Relaxed structures: Pm-3m VRh3(110) on I-42d CuAlS2(110)

2 cells of VRh3(110) on 1 of CuAlS2(110), with [1-1-1] along [1-11]; the film is strained by −1.0% and −2.0% in the plane and +1.0% along its normal. The learned potential PET-MAD placed the film on the substrate, for up to three pairs of terminations. DFT then relaxed up to 6 Å on each side of the interface, with the rest of the substrate held and the rest of the film rigid, and the same atoms of each slab alone.

The interface (10 Al, 10 Cu, 30 Rh, 20 S and 10 V atoms), relaxed in r2SCAN+rVV10:
80
Lattice="6.4192 0 0 -2.0808 6.0726 0 0 0 44.8" pbc="T T F"
S -0.998 5.329 6.943
S 3.221 2.352 7.315
Cu 2.865 0.174 7.853
Al 5.089 3.421 7.864
Cu -1.885 5.835 8.963
S 0.036 2.184 9.124
Al 2.129 3.019 9.145
S 2.254 5.283 9.216
Al 3.233 0.011 11.011
S 3.211 2.269 11.01
Cu 5.379 3.022 10.97
S -0.983 5.323 11.04
Al 0 0 12.883
S 0.008 2.257 12.908
Cu 2.169 3.036 12.883
S 2.205 5.333 12.858
Cu 3.21 0 14.749
Al -1.04 3.036 14.749
S -1.033 5.293 14.724
S 3.246 2.297 14.773
Cu 0 0 16.615
S 0.036 2.297 16.59
Al 2.169 3.036 16.615
S 2.177 5.293 16.639
Al 3.21 0 18.48
S 3.217 2.257 18.456
Cu -1.04 3.036 18.48
S -1.004 5.333 18.505
S 0.012 2.272 20.325
S 2.223 5.319 20.31
Al 0.01 0.018 20.357
Cu 2.176 3.018 20.382
Al 5.322 3.058 22.139
Cu 3.239 0.067 22.212
S -0.994 5.309 22.206
S 3.218 2.329 22.332
S 0.256 2.116 23.697
S 2.48 5.156 23.788
Cu -1.683 5.79 24.601
Rh 4.635 1.291 24.678
Al 2.644 2.761 24.7
Rh 0.509 4.253 24.759
Rh 2.418 0.573 26.037
V 0.261 2.067 26.116
Rh 4.635 3.626 26.054
V 2.503 5.203 26.12
Rh 4.561 1.354 27.338
Rh 2.446 2.878 27.375
Rh 0.334 4.396 27.375
Rh -1.802 5.902 27.359
V 2.403 0.607 28.691
Rh 0.286 2.124 28.706
V 4.575 3.649 28.702
Rh 2.459 5.158 28.735
Rh 4.557 1.369 30.038
Rh -1.812 5.92 30.042
Rh 2.432 2.879 30.057
Rh 0.309 4.397 30.051
Rh 2.412 0.605 31.392
V 0.287 2.123 31.392
Rh 4.582 3.641 31.392
V 2.457 5.16 31.392
Rh 4.558 1.364 32.709
Rh 2.432 2.883 32.718
Rh 0.308 4.4 32.709
Rh -1.818 5.919 32.718
Rh 0.287 2.121 34.04
Rh 2.456 5.157 34.04
V 2.407 0.61 34.109
V 4.576 3.646 34.109
Rh 4.539 1.375 35.365
Rh 2.445 2.871 35.402
Rh 0.289 4.412 35.365
Rh -1.805 5.907 35.402
V 0.346 2.08 36.634
V 2.515 5.117 36.634
Rh 2.421 0.597 36.729
Rh 4.59 3.633 36.729
Rh 5.062 1.001 37.873
Rh 0.812 4.037 37.873

The strained slab of Pm-3m VRh3(110) alone (30 Rh and 10 V atoms), relaxed in r2SCAN+rVV10:
40
Lattice="6.4192 0 0 -2.0808 6.0726 0 0 0 26.88" pbc="T T F"
Rh 5.062 1.019 6.964
Rh 1.903 3.276 6.972
Rh 2.447 0.687 8.088
Rh 4.528 3.601 8.088
V 0.281 2.133 8.242
V 2.458 5.18 8.242
Rh 0.306 4.417 9.329
Rh -1.818 5.934 9.339
Rh 4.538 1.393 9.506
Rh 2.447 2.887 9.512
V 2.41 0.625 10.743
V 4.575 3.655 10.743
Rh 0.282 2.141 10.789
Rh 2.451 5.177 10.789
Rh 4.556 1.38 12.131
Rh 2.432 2.898 12.137
Rh 0.303 4.419 12.107
Rh -1.817 5.933 12.117
Rh 2.408 0.622 13.457
V 0.283 2.14 13.457
Rh 4.577 3.658 13.457
V 2.452 5.176 13.457
Rh 4.553 1.381 14.775
Rh 2.428 2.899 14.783
Rh 0.303 4.417 14.775
Rh -1.822 5.936 14.783
Rh 0.283 2.138 16.106
Rh 2.452 5.174 16.106
V 2.403 0.626 16.175
V 4.572 3.663 16.175
Rh 4.534 1.392 17.431
Rh 0.284 4.429 17.431
Rh 2.441 2.888 17.468
Rh -1.809 5.924 17.468
V 0.342 2.097 18.699
V 2.511 5.134 18.699
Rh 2.417 0.614 18.795
Rh 4.586 3.65 18.795
Rh 5.058 1.018 19.939
Rh 0.808 4.054 19.939

The interface (10 Al, 10 Cu, 30 Rh, 20 S and 10 V atoms), relaxed in r2SCAN+rVV10:
80
Lattice="6.4192 0 0 -2.0808 6.0726 0 0 0 44.8" pbc="T T F"
S -0.998 5.329 7.003
S 3.221 2.352 7.376
Cu 2.865 0.174 7.914
Al 5.089 3.421 7.925
Cu -1.885 5.835 9.024
S 0.036 2.184 9.185
Al 2.129 3.019 9.206
S 2.254 5.283 9.276
Cu 5.379 3.022 11.031
Al 3.233 0.011 11.072
S 3.211 2.269 11.071
S -0.983 5.323 11.1
Al 0 0 12.944
Cu 2.169 3.036 12.944
S 2.205 5.333 12.919
S 0.008 2.257 12.968
Cu 3.21 0 14.809
S 3.246 2.297 14.834
Al -1.04 3.036 14.809
S -1.033 5.293 14.785
Cu 0 0 16.675
S 0.036 2.297 16.651
Al 2.169 3.036 16.675
S 2.177 5.293 16.7
Al 3.21 0 18.541
S 3.217 2.257 18.516
Cu -1.04 3.036 18.541
S -1.004 5.333 18.566
Al 0.008 0.004 20.418
S 0.004 2.258 20.415
Cu 2.146 3.029 20.396
S 2.223 5.309 20.358
Al 5.314 3.036 22.218
Cu 1.158 6.068 22.227
S 3.211 2.29 22.282
S -1.02 5.296 22.266
S -0.039 2.283 24.045
S 2.145 5.333 24.089
Cu -1.781 5.804 24.441
Al 3.032 2.407 24.578
Rh 4.997 3.382 25.741
Rh 2.731 0.223 25.752
V 0.677 1.771 26.095
V 2.848 4.816 26.065
Rh 2.796 2.557 27.113
Rh -1.454 5.598 27.139
Rh 4.894 1.063 27.198
Rh 0.67 4.08 27.266
V 2.801 0.261 28.55
Rh 0.67 1.781 28.569
V 4.967 3.305 28.55
Rh 2.846 4.822 28.58
Rh 4.951 1.021 29.904
Rh 2.827 2.537 29.9
Rh 0.704 4.053 29.91
Rh -1.417 5.572 29.894
Rh 2.804 0.261 31.241
V 0.679 1.779 31.241
Rh 4.973 3.297 31.241
V 2.848 4.816 31.241
Rh 4.951 1.02 32.587
Rh 2.826 2.538 32.587
Rh 0.701 4.057 32.587
Rh -1.424 5.575 32.587
V 2.805 0.262 33.946
Rh 0.678 1.78 33.894
V 4.974 3.298 33.946
Rh 2.847 4.816 33.894
Rh 4.947 1.02 35.236
Rh 2.827 2.537 35.234
Rh 0.697 4.057 35.236
Rh -1.423 5.573 35.234
Rh 2.802 0.261 36.54
Rh 4.971 3.297 36.54
V 0.679 1.78 36.67
V 2.849 4.816 36.67
Rh 4.978 0.997 37.841
Rh 2.8 2.555 37.842
Rh 0.728 4.034 37.841
Rh -1.45 5.591 37.842

The strained slab of Pm-3m VRh3(110) alone (30 Rh and 10 V atoms), relaxed in r2SCAN+rVV10:
40
Lattice="6.4192 0 0 -2.0808 6.0726 0 0 0 25.6" pbc="T T F"
Rh 2.801 0.263 6.84
Rh 4.971 3.299 6.84
V 0.677 1.782 7.025
V 2.847 4.818 7.025
Rh 4.953 1.019 8.018
Rh 2.818 2.544 8.018
Rh 0.703 4.055 8.018
Rh -1.432 5.58 8.018
Rh 0.676 1.782 9.433
Rh 2.846 4.818 9.433
V 2.802 0.264 9.454
V 4.971 3.3 9.454
Rh 4.949 1.022 10.802
Rh 2.823 2.541 10.803
Rh 0.699 4.058 10.802
Rh -1.427 5.577 10.803
Rh 2.802 0.263 12.142
V 0.677 1.782 12.142
Rh 4.971 3.3 12.142
V 2.846 4.818 12.142
Rh 4.949 1.022 13.489
Rh 2.824 2.541 13.489
Rh 0.699 4.059 13.489
Rh -1.426 5.577 13.489
V 2.803 0.264 14.848
Rh 0.676 1.782 14.795
V 4.972 3.3 14.848
Rh 2.845 4.818 14.795
Rh 4.945 1.022 16.137
Rh 2.825 2.539 16.136
Rh 0.695 4.059 16.137
Rh -1.425 5.575 16.136
Rh 2.8 0.263 17.441
Rh 4.969 3.299 17.441
V 0.677 1.782 17.571
V 2.846 4.818 17.571
Rh 4.976 1 18.742
Rh 2.798 2.557 18.744
Rh 0.726 4.036 18.742
Rh -1.452 5.593 18.744

The interface (10 Al, 10 Cu, 30 Rh, 20 S and 10 V atoms), relaxed in r2SCAN+rVV10:
80
Lattice="6.4192 0 0 -2.0808 6.0726 0 0 0 44.8" pbc="T T F"
S -0.998 5.329 6.964
S 3.221 2.352 7.337
Cu 2.865 0.174 7.875
Al 5.089 3.421 7.886
Cu -1.885 5.835 8.985
S 0.036 2.184 9.146
Al 2.129 3.019 9.166
S 2.254 5.283 9.237
Al 3.233 0.011 11.032
S 3.211 2.269 11.032
Cu 5.379 3.022 10.992
S -0.983 5.323 11.061
Al 0 0 12.905
S 0.008 2.257 12.929
Cu 2.169 3.036 12.905
S 2.205 5.333 12.88
S -1.033 5.293 14.746
Cu 3.21 0 14.77
S 3.246 2.297 14.795
Al -1.04 3.036 14.77
Cu 0 0 16.636
S 0.036 2.297 16.611
Al 2.169 3.036 16.636
S 2.177 5.293 16.661
Al 3.21 0 18.502
S 3.217 2.257 18.477
Cu -1.04 3.036 18.502
S -1.004 5.333 18.526
S 2.233 5.298 20.31
Al 0.013 0.002 20.389
S 0.007 2.254 20.37
Cu 2.155 3.011 20.381
Cu 3.261 0.022 22.14
Al 5.345 3.032 22.188
S -1.006 5.294 22.229
S 3.212 2.315 22.296
S -0.175 2.223 24.053
S 2.01 5.364 24.093
Cu -1.38 5.569 24.527
Al 2.994 2.461 24.581
Rh 3.02 0.147 25.876
Rh 0.943 1.688 25.946
Rh 5.168 3.155 25.868
Rh 3.051 4.654 25.932
V -1.206 5.449 27.092
Rh 5.162 0.905 27.313
V 3.059 2.416 27.258
Rh 0.902 3.946 27.33
Rh 3.009 0.156 28.579
Rh 0.894 1.661 28.582
Rh 5.169 3.193 28.573
Rh 3.059 4.703 28.587
V 5.161 0.911 29.871
Rh 3.035 2.425 29.923
V 0.909 3.942 29.872
Rh -1.213 5.46 29.92
Rh 3.012 0.15 31.256
Rh 0.887 1.668 31.256
Rh 5.182 3.186 31.256
Rh 3.057 4.704 31.256
Rh 5.159 0.909 32.603
V 3.034 2.427 32.603
Rh 0.909 3.945 32.603
V -1.216 5.463 32.603
Rh 3.013 0.149 33.939
Rh 0.885 1.668 33.939
Rh 5.182 3.185 33.939
Rh 3.054 4.705 33.939
V 5.158 0.91 35.282
Rh 3.032 2.426 35.287
V 0.908 3.946 35.282
Rh -1.218 5.463 35.287
Rh 3.003 0.153 36.679
Rh 0.889 1.664 36.679
Rh 5.172 3.19 36.679
Rh 3.058 4.7 36.679
V 3.034 2.426 37.736
V -1.216 5.462 37.736
Rh 5.156 0.907 37.888
Rh 0.906 3.943 37.888

The strained slab of Pm-3m VRh3(110) alone (30 Rh and 10 V atoms), relaxed in r2SCAN+rVV10:
40
Lattice="6.4192 0 0 -2.0808 6.0726 0 0 0 25.6" pbc="T T F"
Rh 3.029 0.152 6.85
Rh 0.968 1.624 6.85
Rh 5.198 3.188 6.85
Rh 3.137 4.66 6.85
V 3.083 2.407 8.013
V -1.167 5.443 8.013
Rh 5.208 0.888 8.159
Rh 0.958 3.924 8.159
Rh 3.06 0.129 9.454
Rh 0.936 1.647 9.454
Rh 5.229 3.165 9.454
Rh 3.105 4.683 9.454
V 5.208 0.888 10.756
Rh 3.083 2.406 10.795
V 0.958 3.925 10.756
Rh -1.167 5.442 10.795
Rh 3.061 0.129 12.112
Rh 0.936 1.647 12.112
Rh 5.23 3.165 12.112
Rh 3.105 4.684 12.112
Rh 5.208 0.888 13.459
V 3.083 2.406 13.459
Rh 0.958 3.924 13.459
V -1.167 5.442 13.459
Rh 3.061 0.128 14.795
Rh 0.933 1.647 14.795
Rh 5.23 3.165 14.795
Rh 3.102 4.684 14.795
V 5.206 0.889 16.138
Rh 3.08 2.406 16.142
V 0.956 3.925 16.138
Rh -1.169 5.442 16.142
Rh 3.052 0.133 17.535
Rh 0.938 1.643 17.535
Rh 5.221 3.169 17.535
Rh 3.107 4.68 17.535
V 3.082 2.405 18.591
V -1.168 5.442 18.591
Rh 5.205 0.886 18.743
Rh 0.955 3.922 18.743
